Relaxed crystal structures

NiIn2GeO6 (P-3c1), relaxed in r2SCAN+U:
{"group": "P-3c1", "cell": {"a": 5.342, "c": 10.493}, "sites": [["Ni", "2a", 0, 0, 0.25], ["In", "4d", "1/3", "2/3", 0.0102], ["Ge", "2b", 0, 0, 0], ["O", "12g", 0.0127, 0.2968, 0.3962]]}

NiIn2GeO6 (R3), relaxed in r2SCAN+U:
{"group": "R3", "cell": {"a": 5.249, "c": 13.786}, "sites": [["Ge", "3a", 0, 0, 0], ["Ni", "3a", 0, 0, 0.506], ["In", "3a", 0, 0, 0.2899], ["In", "3a", 0, 0, 0.7867], ["O", "9b", 0.0462, 0.3303, 0.0687], ["O", "9b", 0.6318, 0.9375, 0.5754]]}

NiIn2GeO6 (Pna21), relaxed in r2SCAN+U:
{"group": "Pna2_1", "cell": {"a": 5.356, "b": 9.225, "c": 9.752}, "sites": [["In", "4a", 0.1782, 0.152, 0.581], ["In", "4a", 0.6624, 0.0169, 0.7953], ["Ge", "4a", 0.1306, 0.1602, 0.007], ["Ni", "4a", 0.8018, 0.1666, 0.3019], ["O", "4a", 0.9552, 0.3264, 0.4172], ["O", "4a", 0.4994, 0.5048, 0.4318], ["O", "4a", 0.6591, 1.0155, 0.1882], ["O", "4a", 0.1348, 0.1631, 0.1856], ["O", "4a", 0.835, 0.1698, 0.6774], ["O", "4a", 0.443, 0.19, 0.9463]]}

NiIn2GeO6 (P21/c), relaxed in r2SCAN+U:
{"group": "P2_1/n", "cell": {"a": 5.137, "b": 5.346, "c": 7.634, "beta": 89.83}, "sites": [["In", "4e", 0.9766, 0.0612, 0.2463], ["Ge", "2b", 0.5, 0, 0], ["Ni", "2c", 0, 0.5, 0], ["O", "4e", 0.1282, 0.4394, 0.2655], ["O", "4e", 0.682, 0.2908, 0.0748], ["O", "4e", 0.2065, 0.1885, 0.9379]]}

MgIn2GeO6 (R3), relaxed in r2SCAN+U:
{"group": "R3", "cell": {"a": 5.268, "c": 13.924}, "sites": [["Ge", "3a", 0, 0, 0], ["In", "3a", 0, 0, 0.5058], ["In", "3a", 0, 0, 0.2911], ["Mg", "3a", 0, 0, 0.7905], ["O", "9b", 0.0283, 0.3274, 0.0643], ["O", "9b", 0.6153, 0.9396, 0.5712]]}

NiIn2GeO6 (R3), relaxed in r2SCAN+U:
{"group": "R3", "cell": {"a": 5.236, "c": 13.965}, "sites": [["In", "3a", 0, 0, 0.362], ["In", "3a", 0, 0, 0.6358], ["Ge", "3a", 0, 0, 0.1515], ["Ni", "3a", 0, 0, 0.846], ["O", "9b", 0.2888, 0.0053, 0.2402], ["O", "9b", 0.6661, 0.958, 0.7508]]}

NiIn2GeO6 (P1), relaxed in r2SCAN+U:
{"group": "P1", "cell": {"a": 6.128, "b": 6.064, "c": 6.155, "alpha": 91.42, "beta": 90.66, "gamma": 90.89}, "sites": [["Ge", "1a", 0, 0, 0], ["Ge", "1a", 0.4891, 0.4845, 0.4966], ["Ni", "1a", 0.2466, 0.4208, 0.9467], ["Ni", "1a", 0.945, 0.2425, 0.4248], ["In", "1a", 0.4227, 0.9313, 0.2467], ["In", "1a", 0.7489, 0.5531, 0.0591], ["In", "1a", 0.0507, 0.7349, 0.571], ["In", "1a", 0.5672, 0.0576, 0.7461], ["O", "1a", 0.4235, 0.5626, 0.2029], ["O", "1a", 0.2002, 0.4116, 0.5638], ["O", "1a", 0.5764, 0.1927, 0.4231], ["O", "1a", 0.5563, 0.421, 0.7938], ["O", "1a", 0.785, 0.5575, 0.4278], ["O", "1a", 0.4171, 0.7871, 0.5705], ["O", "1a", 0.2956, 0.0847, 0.9587], ["O", "1a", 0.9624, 0.2919, 0.0923], ["O", "1a", 0.0754, 0.9491, 0.2966], ["O", "1a", 0.7021, 0.9072, 0.0399], ["O", "1a", 0.0493, 0.6988, 0.9187], ["O", "1a", 0.9157, 0.0445, 0.7064]]}

NiIn2GeO6 (P1), relaxed in r2SCAN+U:
{"group": "P1", "cell": {"a": 8.579, "b": 8.745, "c": 6.101, "alpha": 89.97, "beta": 91.34, "gamma": 89.59}, "sites": [["Ge", "1a", 0, 0, 0], ["Ge", "1a", 0.4962, 0.5041, 0.0114], ["Ge", "1a", 0.4903, -0.0009, 0.5055], ["Ge", "1a", -0.0066, 0.4993, 0.5007], ["Ni", "1a", 0.3336, 0.0864, 0.9516], ["Ni", "1a", 0.59, 0.6548, 0.4325], ["Ni", "1a", 0.1861, 0.7646, 0.251], ["Ni", "1a", 0.8079, 0.2368, 0.7533], ["In", "1a", 0.8338, 0.5851, 0.939], ["In", "1a", 0.0923, 0.1527, 0.4386], ["In", "1a", 0.6832, 0.2548, 0.2549], ["In", "1a", 0.649, 0.9102, 0.0641], ["In", "1a", 0.159, 0.4105, 0.0626], ["In", "1a", 0.4078, 0.3461, 0.5835], ["In", "1a", 0.8964, 0.8414, 0.5633], ["In", "1a", 0.307, 0.7479, 0.7488], ["O", "1a", 0.4913, 0.077, 0.2126], ["O", "1a", -0.0074, 0.567, 0.2072], ["O", "1a", 0.3109, 0.1149, 0.5902], ["O", "1a", 0.8085, 0.6084, 0.5729], ["O", "1a", 0.3789, 0.8214, 0.4281], ["O", "1a", 0.8866, 0.3122, 0.441], ["O", "1a", 0.4887, 0.9307, 0.8016], ["O", "1a", -0.0012, 0.4261, 0.7943], ["O", "1a", 0.6717, 0.8828, 0.4294], ["O", "1a", 0.1814, 0.388, 0.4297], ["O", "1a", 0.609, 0.1796, 0.5793], ["O", "1a", 0.1038, 0.6837, 0.5638], ["O", "1a", 0.1888, 0.8968, 0.9628], ["O", "1a", 0.6841, 0.3911, 0.9541], ["O", "1a", 0.1242, 0.169, 0.0867], ["O", "1a", 0.6242, 0.6692, 0.0976], ["O", "1a", 0.0187, 0.9342, 0.2964], ["O", "1a", 0.521, 0.4409, 0.308], ["O", "1a", 0.8063, 0.1038, 0.0454], ["O", "1a", 0.3064, 0.6095, 0.0556], ["O", "1a", 0.8701, 0.8286, 0.9177], ["O", "1a", 0.3762, 0.3296, 0.93], ["O", "1a", 0.9683, 0.0624, 0.706], ["O", "1a", 0.48, 0.5699, 0.713]]}

NiIn2GeO6 (Pc), relaxed in r2SCAN+U:
{"group": "Pc", "cell": {"a": 5.238, "b": 5.422, "c": 15.135, "beta": 89.95}, "sites": [["Ge", "2a", 0.5, -0.0027, 0.003], ["Ni", "2a", 0.0027, 0.4891, 0.005], ["Ge", "2a", 0.0038, 0.4663, 0.2503], ["Ni", "2a", 0.5, -0.0227, 0.2532], ["In", "2a", 0.9929, 0.0247, 0.1386], ["In", "2a", 0.5111, 0.5303, 0.1379], ["In", "2a", 0.0022, 0.0671, 0.3939], ["In", "2a", 0.5031, 0.5614, 0.3915], ["O", "2a", 0.6546, 0.3153, 0.0281], ["O", "2a", 0.3162, 0.715, 0.9627], ["O", "2a", 0.2126, 0.1916, 0.9658], ["O", "2a", 0.8144, 0.8365, 0.028], ["O", "2a", 0.1233, 0.4158, 0.1292], ["O", "2a", 0.3839, 0.9199, 0.1173], ["O", "2a", 0.8097, 0.7385, 0.2146], ["O", "2a", 0.1647, 0.1503, 0.2716], ["O", "2a", 0.3094, 0.6327, 0.2725], ["O", "2a", 0.7189, 0.2618, 0.2127], ["O", "2a", 0.8858, 0.4573, 0.3693], ["O", "2a", 0.6221, 0.9511, 0.3827]]}

NiIn2SnO6 (R3), relaxed in r2SCAN+U:
{"group": "R3", "cell": {"a": 5.378, "c": 14.242}, "sites": [["Sn", "3a", 0, 0, 0], ["Ni", "3a", 0, 0, 0.5009], ["In", "3a", 0, 0, 0.2881], ["In", "3a", 0, 0, 0.7887], ["O", "9b", 0.044, 0.3555, 0.0669], ["O", "9b", 0.6379, 0.9529, 0.568]]}

NiIn2SnO6 (P21/c), relaxed in r2SCAN+U:
{"group": "P2_1/n", "cell": {"a": 5.258, "b": 5.442, "c": 8.004, "beta": 88.71}, "sites": [["In", "4e", 0.973, 0.0598, 0.2417], ["Sn", "2b", 0.5, 0, 0], ["Ni", "2c", 0, 0.5, 0], ["O", "4e", 0.1419, 0.4235, 0.2582], ["O", "4e", 0.6945, 0.3017, 0.0862], ["O", "4e", 0.19, 0.195, 0.9319]]}

NiIn2GeO6 (C2221), relaxed in r2SCAN+U:
{"group": "C222_1", "cell": {"a": 7.356, "b": 19.445, "c": 6.73}, "sites": [["Ni", "4a", 0.2474, 0, 0], ["Ni", "4b", 0, 0.1398, 0.25], ["In", "4b", 0, 0.3986, 0.25], ["In", "4b", 0, 0.868, 0.25], ["In", "8c", 0.2461, 0.2517, 0.507], ["Ge", "4a", 0.8523, 0, 0], ["Ge", "4b", 0, 0.6211, 0.25], ["O", "8c", 0.0019, 0.2038, 0.0122], ["O", "8c", 0.015, 0.0682, 0.0296], ["O", "8c", 0.0456, 0.4284, 0.5419], ["O", "8c", 0.1952, 0.3252, 0.7678], ["O", "8c", 0.2158, 0.3228, 0.2509], ["O", "8c", 0.2439, 0.4715, 0.2143]]}
